Relaxed structures from a DFT study of these cases:
- an O vacancy with added H near the interface of amorphous Al2O3 on amorphous InGaZnO4
- an O vacancy near the interface of amorphous Al2O3 on amorphous InGaZnO4

They can include metastable forms and reference structures, such as a clean host or a free molecule. Learned potentials proposed many of the starting structures, and made any amorphous part.

A periodic cell (Al52Ga20HIn20O157Zn20, charge +1), relaxed in r2SCAN:
270
Lattice="11 0 0 0 11 0 0 0 25.6374" pbc="T T T"
Ga 8.364 3.767 0.15
O 7.462 9.484 0.264
O 10.861 10.183 0.423
In 2.599 3.886 0.475
O 5.722 7.062 0.512
O 1.172 7.626 0.575
Zn 6.837 0.242 0.75
Zn 3.549 0.457 0.693
O 9.093 5.342 1.018
In 3.622 7.449 1.017
O 5.829 3.207 1.131
Ga 5.692 5.216 1.06
In 9.259 9.15 1.195
O 3.838 5.333 1.34
Zn 1.341 9.452 1.321
In 10.998 6.163 1.367
O 3.232 9.633 1.463
O 3.187 2.174 1.622
O 8.98 2.716 1.552
Zn 10.85 3.018 1.676
O 0.46 1.198 1.829
O 1.016 4.455 2.123
O 5.535 0.28 2.237
Ga 5.582 2.099 2.525
O 8.705 10.709 2.523
O 9.563 7.533 2.573
O 6.404 5.553 2.827
Zn 8.416 5.75 2.885
Ga 10.4 0.322 3.023
O 4.315 7.671 3.026
O 0.383 9.703 3.348
Ga 2.736 1.992 3.386
In 4.192 9.847 3.393
Zn 8.703 2.812 3.474
O 1.03 6.74 3.458
O 7.007 2.011 3.731
O 4.486 2.712 3.897
Ga 1.373 4.882 3.931
Ga 10.723 8.02 3.946
Zn 4.984 4.702 3.957
O 2.855 0.329 4.083
O 9.28 4.493 4.199
Zn 2.866 7.122 4.211
In 7.366 10.923 4.207
O 1.591 3.017 4.342
In 6.038 7.342 4.297
O 5.98 9.411 4.37
O 10.035 1.458 4.458
O 3.19 5.22 4.529
Zn 1.537 10.159 4.935
O 7.906 6.903 5.045
O 2.916 8.811 5.072
Ga 5.655 2.412 5.466
O 6.16 4.21 5.49
O 8.757 10.043 5.525
Zn 0.045 2.999 5.605
O 10.679 8.112 5.736
O 0.828 4.963 5.802
In 8.258 4.981 5.941
O 6.597 0.933 5.966
O 5.03 6.841 6.103
In 2.756 4.037 6.342
In 9.765 0.571 6.471
O 4.094 2.311 6.567
In 8.682 8.229 6.628
Zn 0.295 6.546 6.749
O 0.834 10.752 6.674
In 3.843 8.312 6.906
O 9.667 2.667 6.984
Zn 2.668 0.942 7.082
O 1.424 2.562 7.139
O 4.117 10.41 7.278
Zn 5.617 5.418 7.369
O 9.421 6.287 7.38
O 1.734 7.703 7.6
In 6.337 10.833 7.676
O 7.391 4.469 7.777
O 7.029 8.824 7.811
Ga 0.808 9.321 7.877
O 3.965 4.515 7.971
O 8.423 0.437 8.129
In 8.047 2.574 8.476
Ga 4.378 2.732 8.523
O 6.045 1.895 8.634
O 10.103 9.042 8.582
In 0.224 3.066 8.799
Zn 8.516 5.528 9.014
O 4.166 8.349 9.024
O 3.283 1.195 9.096
Ga 3.845 10.249 9.184
O 5.898 6.127 9.268
O 1.928 9.792 9.338
O 10.935 1.12 9.511
O 9.399 3.806 9.62
Zn 2.26 7.632 9.574
In 6.271 8.162 9.655
O 5.656 10.415 9.802
O 1.7 3.911 9.981
In 9.337 10.934 9.964
Zn 1.622 0.533 10.146
Ga 9.985 7.908 10.114
O 8.316 7.075 10.216
O 4.535 3.438 10.349
Ga 4.7 5.301 10.375
O 0.495 6.944 10.362
Zn 6.082 1.294 10.543
O 8.042 1.499 10.582
O 3.206 6.441 10.774
Ga 2.885 3.016 11.165
O 9.779 9.386 11.277
In 1.253 5.362 11.571
O 2.173 1.426 11.72
In 9.162 2.85 11.695
O 3.386 9.388 11.846
O 5.446 5.949 12.033
Zn 7.541 6.291 11.965
Ga 4.227 7.537 11.991
O 5.899 8.509 11.953
O 5.23 1.25 12.243
O 10.942 3.722 12.15
O 8.14 4.548 12.407
Zn 5.016 10.353 12.378
O 2.87 4.255 12.501
O 10.151 1.152 12.808
Ga 0.975 1.325 13.102
Ga 9.817 8.946 13.076
O 8.316 7.766 13.198
Ga 2.303 9.16 13.346
O 0.574 8.29 13.411
Zn 4.354 4.915 13.455
O 3.278 7.377 13.532
Ga 5.946 2.062 13.692
O 0.646 5.593 13.66
O 7.803 2.217 13.799
Ga 6.707 8.458 13.761
Al 10.996 4.005 13.894
O 5.881 3.864 14.03
O 1.541 10.796 13.952
Al 7.768 4.086 14.071
O 6.272 10.214 14.062
O 1.005 2.646 14.37
Al 0.698 6.987 14.638
O 9.509 9.954 14.561
In 9.326 1.09 14.808
O 9.492 3.883 14.858
O 7.485 5.607 15.04
O 3.116 9.257 15.134
O 5.766 7.64 15.233
Al 3.672 7.535 15.344
O 5.339 1.472 15.382
O 4.161 5.723 15.375
O 10.242 7.248 15.576
Al 1.954 10.468 15.692
Al 6.212 10.953 15.667
O 2.003 6.786 15.765
O 3.082 3.434 15.879
Al 5.861 5.714 15.851
Al 8.69 6.494 16.035
Al 9.858 8.986 16.009
Al 1.399 2.568 16.137
O 7.857 0.311 16.238
Al 2.512 5.089 16.16
O 2.227 1.037 16.347
Al 4.621 2.783 16.422
O 8.234 8.253 16.36
O 0.462 9.7 16.409
O 10.549 1.917 16.479
O 0.715 4.294 16.459
Al 9.858 3.615 16.717
O 5.779 4.119 16.803
O 5.561 9.782 16.804
Al 6.554 8.25 16.93
O 8.104 2.81 17.242
O 8.94 5.168 17.205
O 4 7.697 17.328
O 6.676 6.422 17.385
Al 7.327 4.325 17.638
O 2.739 10.19 17.721
Al 7.943 1.157 17.791
O 4.307 1.928 17.921
O 2.624 5.256 17.933
Al 4.218 9.353 17.854
Al 0.993 9.602 18.123
Al 2.64 1.071 18.18
O 1.551 2.579 18.179
Al 2.789 6.92 18.39
Al 1.133 4.364 18.515
O 10.269 3.513 18.626
O 1.401 7.954 18.552
O 10.231 9.099 18.643
O 6.522 0.542 18.673
O 6.821 8.542 18.711
O 9.35 0.828 18.808
Al 10.906 1.824 18.752
O 0.878 0.227 18.898
O 0.082 5.759 18.881
Al 7.247 6.828 19.135
Al 9.466 5.068 19.34
Al 10.736 7.442 19.289
Al 5.123 1.494 19.444
O 7.527 4.725 19.36
O 8.964 6.857 19.441
O 4.621 9.365 19.637
Al 9.54 10.319 19.712
Al 6.444 9.983 19.791
O 3.405 0.875 19.912
O 3.436 6.821 20.049
O 5.952 6.386 20.276
O 5.989 2.812 20.386
O 1.803 4.386 20.391
O 8.04 10.207 20.548
O 0.447 1.924 20.566
Al 6.146 4.637 20.732
Al 4.912 7.778 20.744
Al 0.993 0.202 20.778
O 2.096 9.77 20.799
O 5.629 0.343 20.931
O 0.29 7.396 20.985
Al 3.785 10.439 20.988
Al 2.974 5.508 21.117
O 9.731 4.858 21.179
O 10.493 10.325 21.158
Al 1.341 3.067 21.487
O 6.289 8.751 21.463
O 4.375 4.519 21.576
Al 6.55 1.706 21.716
Al 1.764 8.236 21.732
Al 0.177 5.812 21.909
O 3.707 8.407 21.984
Al 7.68 9.558 22.131
O 8.248 2.176 22.224
O 7.201 4.733 22.239
Al 8.779 3.903 22.338
O 1.989 6.362 22.388
O 2.692 2.441 22.51
O 1.093 0.362 22.582
O 0.564 4.092 22.665
O 3.894 10.96 22.804
Al 4.157 3.342 22.88
O 9.14 9.087 23.036
Al 10.759 10.16 22.962
O 7.105 0.014 23.126
O 5.626 2.362 23.083
O 5.226 6.444 23.218
O 0.919 8.714 23.318
Al 2.49 0.863 23.388
O 10.582 6.435 23.54
Al 4.314 7.841 23.519
Al 6.678 5.695 23.635
Al 8.423 1.199 23.752
Al 5.376 10.797 23.751
Al 9.349 7.59 23.917
O 10.002 0.531 24.096
O 9.306 3.932 24.084
O 7.669 7.11 24.136
O 5.4 9.082 24.231
Al 0.086 4.123 24.322
Al 1.35 7.106 24.344
O 4.093 3.491 24.641
O 3.073 7.505 24.647
Al 5.739 2.641 24.988
O 6.708 4.572 25.044
O 2.061 0.617 25.051
O 7.525 1.94 25.093
O 1.18 5.294 25.123
O 5.19 0.808 25.196
Al 6.603 8.166 25.168
O 0.493 2.743 25.354
H 9.708 7.859 25.497
Al 0.337 0.875 25.572

A periodic cell (Al52Ga20HIn20O157Zn20, charge +2, net moment 1 μB), relaxed in r2SCAN:
270
Lattice="11 0 0 0 11 0 0 0 25.6374" pbc="T T T"
Ga 8.357 3.631 0.095
O 7.555 9.471 0.136
O 0.26 9.817 0.082
H 8.692 6.106 0.342
In 2.64 3.908 0.496
O 5.8 7.136 0.641
Zn 3.521 0.526 0.709
Zn 6.846 0.121 0.772
O 9.049 5.393 0.895
O 1.383 7.72 0.926
In 9.377 9.01 1.009
Ga 5.714 5.237 1.095
In 3.675 7.521 1.054
O 5.755 3.169 1.158
O 3.86 5.398 1.28
In 0.172 6.087 1.386
Zn 0.054 2.794 1.537
O 9.134 2.846 1.543
O 0.305 0.841 1.606
O 3.303 9.753 1.563
O 2.982 2.169 1.666
Zn 1.413 9.687 1.779
O 0.951 4.326 2.268
O 5.708 0.251 2.359
O 8.734 10.515 2.394
O 9.654 7.422 2.535
Ga 5.822 2.091 2.588
O 6.425 5.5 2.861
Ga 10.305 0.231 3.025
Zn 8.412 5.886 3.13
O 4.317 7.671 3.071
O 0.371 9.674 3.434
Ga 2.837 2.016 3.488
Zn 8.902 2.879 3.469
O 1.069 6.668 3.524
In 4.229 9.847 3.49
O 7.268 1.976 3.689
O 4.608 2.637 3.903
Zn 5.029 4.658 4.028
Ga 1.367 4.818 4.019
Ga 10.756 7.935 3.958
O 2.834 0.308 4.081
In 7.345 10.874 4.12
O 9.38 4.561 4.218
Zn 2.886 7.077 4.249
In 6.008 7.303 4.347
O 10.149 1.435 4.38
O 1.683 2.975 4.516
O 5.987 9.36 4.47
O 3.224 5.17 4.559
O 7.902 6.817 5.02
Zn 1.553 10.17 5.025
O 2.903 8.791 5.094
O 8.76 10.034 5.437
O 6.195 4.139 5.543
Ga 5.598 2.385 5.591
Zn 0.083 3.019 5.741
O 10.659 8.096 5.737
O 6.512 0.861 5.885
O 0.857 4.973 5.885
In 8.332 4.834 6.01
O 5.009 6.813 6.146
In 9.705 0.607 6.374
In 2.75 4.059 6.435
O 4.022 2.301 6.618
In 8.665 8.207 6.585
O 9.419 2.744 6.723
O 0.798 10.789 6.711
Zn 0.286 6.562 6.804
In 3.834 8.312 6.934
Zn 2.598 0.958 7.184
O 1.351 2.606 7.284
O 4.089 10.413 7.294
Zn 5.646 5.432 7.423
O 9.409 6.28 7.38
O 1.72 7.731 7.621
In 6.336 10.82 7.645
O 7.38 4.481 7.847
O 7.044 8.819 7.787
Ga 0.796 9.35 7.916
O 4.002 4.505 8.029
O 8.453 0.456 8.076
In 8.069 2.575 8.477
O 6.057 1.882 8.594
Ga 4.391 2.726 8.59
O 10.098 9.054 8.612
In 0.318 3.097 9.04
Zn 8.529 5.543 9.038
O 4.173 8.352 9.044
O 3.295 1.193 9.146
Ga 3.861 10.247 9.202
O 5.91 6.156 9.299
O 1.933 9.797 9.36
O 10.965 1.123 9.584
O 9.435 3.799 9.596
Zn 2.266 7.636 9.595
In 6.297 8.182 9.665
O 5.693 10.412 9.769
In 9.355 10.917 9.925
O 1.842 3.949 10.065
Ga 10.005 7.909 10.144
Zn 1.647 0.498 10.226
O 8.333 7.085 10.229
O 4.606 3.433 10.402
Ga 4.725 5.306 10.397
O 0.512 6.933 10.369
Zn 6.112 1.268 10.534
O 8.062 1.495 10.542
O 3.225 6.443 10.788
Ga 2.978 3.006 11.267
O 9.787 9.397 11.285
In 1.315 5.387 11.623
In 9.147 2.821 11.729
O 2.2 1.432 11.763
O 3.384 9.403 11.837
O 5.903 8.531 11.945
Zn 7.555 6.295 11.976
Ga 4.244 7.553 11.989
O 10.94 3.732 12.117
O 5.466 5.968 12.051
O 5.229 1.256 12.224
O 8.135 4.542 12.394
Zn 4.999 10.364 12.414
O 2.903 4.258 12.575
O 10.146 1.145 12.805
Ga 0.966 1.314 13.112
Ga 9.814 8.954 13.083
O 8.316 7.769 13.197
Ga 2.291 9.151 13.332
O 0.565 8.277 13.396
Zn 4.395 4.947 13.475
O 3.27 7.378 13.513
Ga 5.946 2.061 13.682
O 0.647 5.589 13.668
O 7.808 2.21 13.761
Ga 6.709 8.461 13.76
Al 10.984 4.003 13.873
O 1.509 10.773 13.94
O 5.894 3.858 14.034
Al 7.764 4.09 14.065
O 6.26 10.216 14.055
O 0.99 2.648 14.353
Al 0.681 6.99 14.64
O 9.493 9.95 14.571
In 9.316 1.082 14.806
O 9.481 3.887 14.836
O 7.474 5.607 15.039
O 3.121 9.264 15.109
O 5.76 7.64 15.222
Al 3.668 7.538 15.326
O 5.328 1.474 15.366
O 4.153 5.727 15.365
O 10.228 7.247 15.575
Al 1.944 10.456 15.678
Al 6.195 10.955 15.658
O 1.995 6.796 15.757
O 3.07 3.43 15.851
Al 5.849 5.706 15.853
Al 8.681 6.491 16.031
Al 9.839 8.98 16.023
Al 1.388 2.564 16.117
Al 2.49 5.082 16.121
O 7.838 0.314 16.222
O 2.221 1.031 16.309
Al 4.603 2.784 16.407
O 0.697 4.295 16.428
O 8.214 8.244 16.36
O 0.457 9.677 16.39
O 10.533 1.912 16.453
Al 9.851 3.619 16.696
O 5.762 4.114 16.8
O 5.554 9.782 16.795
Al 6.533 8.238 16.92
O 8.091 2.821 17.21
O 8.937 5.172 17.203
O 3.983 7.706 17.278
O 6.653 6.409 17.391
Al 7.315 4.331 17.631
O 2.711 10.182 17.689
Al 7.917 1.175 17.763
Al 4.191 9.355 17.813
O 4.279 1.93 17.907
O 2.605 5.25 17.885
Al 2.619 1.063 18.144
O 1.528 2.558 18.125
Al 0.969 9.585 18.103
Al 2.767 6.916 18.322
Al 1.141 4.344 18.503
O 6.492 0.564 18.644
O 10.265 3.509 18.591
O 1.389 7.955 18.593
O 10.197 9.081 18.601
Al 10.889 1.818 18.716
O 6.788 8.526 18.704
O 9.328 0.831 18.763
O 0.857 0.208 18.871
O 0.111 5.745 18.948
Al 7.239 6.816 19.135
Al 9.474 5.043 19.339
Al 10.708 7.435 19.317
Al 5.091 1.508 19.433
O 7.51 4.707 19.361
O 8.953 6.831 19.426
O 4.584 9.374 19.597
Al 9.498 10.316 19.648
Al 6.407 10 19.734
O 3.361 0.866 19.89
O 3.516 6.774 19.921
O 1.908 4.262 20.288
O 5.99 6.394 20.335
O 5.952 2.813 20.406
O 0.44 1.924 20.525
O 8 10.216 20.497
Al 0.984 0.209 20.738
Al 6.154 4.635 20.742
Al 4.885 7.78 20.666
O 5.595 0.344 20.897
O 2.068 9.758 20.851
Al 2.995 5.471 20.984
O 0.135 7.47 21.046
Al 3.765 10.434 20.951
O 10.45 10.373 21.089
O 9.747 4.787 21.15
Al 1.357 3.053 21.446
O 6.23 8.762 21.434
O 4.409 4.573 21.62
Al 6.525 1.687 21.715
Al 1.719 8.157 21.721
Al 0.179 5.809 21.94
O 3.688 8.316 21.947
O 1.966 6.333 22.128
Al 7.593 9.6 22.077
O 8.224 2.177 22.207
Al 8.776 3.904 22.329
O 7.185 4.748 22.283
O 2.727 2.42 22.459
O 1.021 0.418 22.574
O 0.625 4.074 22.658
Al 10.648 10.214 22.845
O 3.887 10.918 22.773
Al 4.156 3.352 22.88
O 9.062 9.084 22.933
O 7.073 0.062 23.08
O 5.607 2.331 23.109
Al 2.491 0.855 23.31
O 0.795 8.815 23.277
O 10.333 6.219 23.464
Al 4.274 7.915 23.529
O 5.141 6.448 23.584
Al 9.305 7.525 23.639
Al 8.396 1.222 23.741
Al 6.636 5.665 23.694
Al 5.361 10.819 23.745
O 9.92 0.414 24.118
O 9.305 3.769 24.073
O 7.702 7.056 24.199
O 5.478 9.102 24.159
Al 0.089 4.04 24.305
O 4.079 3.449 24.652
O 3.043 8.128 24.731
Al 1.355 8.554 24.93
O 2.131 0.498 24.97
Al 5.696 2.591 25.024
O 7.509 1.914 25.125
O 6.727 4.56 25.112
Al 6.601 8.158 25.138
O 5.191 0.768 25.244
O 0.469 2.54 25.217
Al 0.369 0.72 25.376
O 1.049 5.085 25.357

A periodic cell (Al52Ga20HIn20O157Zn20, charge +2, net moment 1 μB), relaxed in r2SCAN:
270
Lattice="11 0 0 0 11 0 0 0 25.6374" pbc="T T T"
Ga 8.317 3.687 0.107
O 7.583 9.554 0.164
H 8.702 6.154 0.279
O 0.34 9.967 0.268
In 2.596 3.982 0.455
O 5.815 7.221 0.602
Zn 6.851 0.209 0.746
Zn 3.527 0.597 0.711
O 9.054 5.456 0.86
In 3.705 7.607 1.018
O 1.444 7.782 1.012
O 5.78 3.24 1.137
Ga 5.717 5.32 1.058
In 9.384 9.116 1.107
O 3.86 5.475 1.207
In 0.155 6.185 1.405
O 3.032 2.261 1.635
O 9.058 2.916 1.581
Zn 10.979 2.938 1.565
O 3.356 9.815 1.551
O 0.317 1.024 1.699
Zn 1.483 9.741 1.892
O 0.946 4.434 2.264
O 5.744 0.326 2.354
O 8.766 10.631 2.477
Ga 5.817 2.163 2.57
O 9.652 7.463 2.605
O 6.429 5.569 2.837
Ga 10.351 0.335 3.092
Zn 8.409 5.932 3.128
O 4.348 7.733 3.056
Ga 2.852 2.073 3.443
Zn 8.856 2.93 3.506
O 0.381 9.748 3.497
In 4.285 9.912 3.475
O 1.075 6.742 3.581
O 7.201 2.076 3.77
O 4.609 2.707 3.889
O 2.851 0.356 4.031
Zn 5.034 4.725 4.005
Ga 1.375 4.886 4.025
Ga 10.757 7.999 4.017
Zn 2.907 7.145 4.223
In 7.392 10.947 4.172
O 9.359 4.601 4.256
In 6.025 7.37 4.352
O 10.112 1.514 4.472
O 1.695 3.028 4.456
O 6.026 9.43 4.475
O 3.233 5.231 4.553
O 7.915 6.896 5.039
Zn 1.615 10.228 5.045
O 2.957 8.849 5.096
Ga 5.679 2.438 5.537
O 6.201 4.225 5.528
O 8.798 10.075 5.489
Zn 0.122 2.986 5.688
O 10.678 8.125 5.8
O 6.583 0.924 5.941
O 0.863 4.969 5.894
In 8.31 4.959 6.015
O 5.034 6.846 6.143
In 2.789 4.067 6.399
In 9.764 0.595 6.49
O 4.105 2.331 6.592
In 8.687 8.261 6.642
O 0.832 10.784 6.729
Zn 0.295 6.553 6.812
In 3.845 8.321 6.942
O 9.651 2.697 6.971
Zn 2.677 0.967 7.162
O 1.45 2.578 7.213
O 4.111 10.426 7.309
Zn 5.646 5.437 7.406
O 9.41 6.303 7.412
O 1.744 7.717 7.624
In 6.335 10.838 7.67
O 7.395 4.46 7.824
O 7.026 8.829 7.802
Ga 0.807 9.329 7.906
O 4.003 4.526 8.024
O 8.428 0.433 8.135
In 8.064 2.567 8.509
O 6.06 1.883 8.63
Ga 4.405 2.736 8.56
O 10.102 9.046 8.601
In 0.243 3.087 8.858
O 4.176 8.352 9.05
O 3.306 1.202 9.142
Zn 8.509 5.532 9.054
Ga 3.858 10.249 9.222
O 5.922 6.14 9.294
O 1.936 9.795 9.359
O 10.931 1.125 9.511
O 9.413 3.813 9.634
Zn 2.265 7.64 9.601
In 6.288 8.176 9.671
O 5.678 10.411 9.81
O 1.734 3.914 10.01
In 9.342 10.934 9.988
Ga 9.996 7.903 10.127
Zn 1.613 0.531 10.153
O 8.322 7.087 10.23
O 4.572 3.427 10.377
Ga 4.707 5.295 10.369
O 0.508 6.943 10.383
Zn 6.093 1.285 10.554
O 8.047 1.505 10.581
O 3.213 6.428 10.777
Ga 2.912 2.992 11.176
O 9.788 9.377 11.29
In 1.292 5.37 11.605
O 2.18 1.409 11.722
In 9.169 2.857 11.699
O 3.393 9.364 11.845
O 5.444 5.936 12.041
Zn 7.53 6.274 11.959
Ga 4.232 7.517 11.999
O 5.903 8.491 11.953
O 5.229 1.232 12.247
O 10.916 3.796 12.155
O 8.098 4.523 12.388
Zn 5.018 10.335 12.391
O 2.882 4.223 12.51
O 10.151 1.147 12.759
Ga 0.97 1.296 13.087
Ga 9.817 8.896 13.076
O 8.318 7.72 13.199
Ga 2.287 9.126 13.324
Zn 4.369 4.88 13.433
O 0.568 8.239 13.421
O 3.247 7.346 13.524
Ga 5.95 2.042 13.694
O 0.771 5.555 13.747
O 7.809 2.203 13.793
Ga 6.714 8.427 13.755
Al 0.01 4.007 13.902
O 1.504 10.751 13.924
O 5.881 3.842 14.05
Al 7.77 4.069 14.061
O 6.278 10.181 14.052
O 1.002 2.624 14.334
O 9.482 9.914 14.543
Al 0.715 6.974 14.687
In 9.319 1.041 14.763
O 9.492 3.921 14.839
O 7.47 5.574 15.038
O 3.103 9.229 15.116
O 5.735 7.595 15.202
O 4.13 5.683 15.345
Al 3.684 7.509 15.317
O 5.338 1.435 15.373
O 10.236 7.22 15.592
Al 1.924 10.429 15.66
Al 6.216 10.92 15.654
O 3.063 3.376 15.846
Al 5.835 5.642 15.818
O 2.006 6.787 15.86
Al 8.688 6.448 16.018
Al 9.81 8.958 16.007
Al 1.366 2.512 16.103
Al 2.502 5.028 16.111
O 7.861 0.272 16.219
O 2.211 0.992 16.31
O 8.192 8.199 16.324
O 10.512 1.884 16.375
Al 4.598 2.737 16.401
O 0.71 4.25 16.448
O 0.428 9.665 16.373
Al 9.832 3.567 16.686
O 5.747 4.072 16.795
O 5.552 9.744 16.775
Al 6.513 8.185 16.896
O 8.087 2.802 17.203
O 8.938 5.14 17.215
O 4 7.675 17.281
O 6.643 6.357 17.365
Al 7.298 4.311 17.619
Al 7.932 1.151 17.75
O 2.687 10.149 17.689
Al 4.179 9.337 17.783
O 4.266 1.899 17.904
O 2.631 5.194 17.895
Al 2.615 1.029 18.149
O 1.501 2.494 18.142
Al 0.93 9.581 18.081
Al 2.682 6.898 18.192
Al 1.121 4.298 18.461
O 6.486 0.546 18.604
O 10.271 3.46 18.589
O 1.343 7.95 18.562
O 10.156 9.061 18.584
O 6.793 8.48 18.674
O 9.336 0.821 18.769
Al 10.899 1.782 18.818
O 0.831 0.157 18.912
O 0.104 5.728 18.88
Al 7.219 6.764 19.108
Al 9.474 5.009 19.299
Al 10.663 7.408 19.28
Al 5.097 1.486 19.421
O 7.495 4.7 19.35
O 8.936 6.797 19.433
O 4.594 9.354 19.555
Al 6.412 9.976 19.673
Al 9.491 10.3 19.656
O 3.361 0.845 19.883
O 3.276 6.878 19.944
O 5.864 6.334 20.219
O 1.877 4.184 20.253
O 5.964 2.786 20.394
O 7.973 10.257 20.462
O 0.44 1.81 20.621
Al 4.915 7.782 20.621
Al 6.154 4.604 20.734
Al 0.978 0.066 20.784
O 2.127 9.664 20.756
O 5.587 0.318 20.87
Al 2.995 5.367 20.913
Al 3.802 10.43 20.932
O 0.236 7.426 20.982
O 9.795 4.722 21.077
O 10.424 10.289 21.116
Al 2.023 7.886 21.165
O 6.251 8.73 21.352
Al 1.336 3.013 21.459
O 4.4 4.527 21.581
Al 6.536 1.664 21.719
Al 0.202 5.766 21.904
O 3.752 8.282 21.901
Al 7.523 9.651 22.04
O 2.007 6.239 22.076
O 8.22 2.233 22.179
Al 8.793 3.963 22.316
O 7.207 4.825 22.25
O 2.695 2.355 22.455
O 1.073 0.11 22.633
O 0.632 4.044 22.667
O 3.895 10.896 22.763
Al 4.121 3.324 22.867
O 8.917 9.115 22.891
Al 10.516 10.16 22.912
O 7.053 0.149 23.033
O 5.587 2.341 23.089
Al 2.479 0.793 23.316
O 10.193 6.062 23.34
Al 4.274 7.971 23.528
O 5.221 6.542 23.566
Al 9.532 7.622 23.593
Al 8.429 1.338 23.741
Al 6.733 5.776 23.684
O 0.12 8.595 23.738
Al 5.367 10.876 23.747
O 9.924 0.473 24.142
O 9.275 3.692 24.073
O 5.519 9.152 24.131
Al 0.034 4.144 24.298
O 7.853 7.119 24.257
O 4.058 3.492 24.626
O 2.967 8.255 24.658
O 2.13 0.621 24.992
Al 5.677 2.645 25.009
O 7.482 1.953 25.128
O 6.733 4.631 25.083
Al 6.685 8.222 25.108
Al 1.281 8.614 25.052
O 5.175 0.822 25.236
O 0.461 2.657 25.266
O 1.007 5.206 25.336
Al 0.388 0.824 25.462
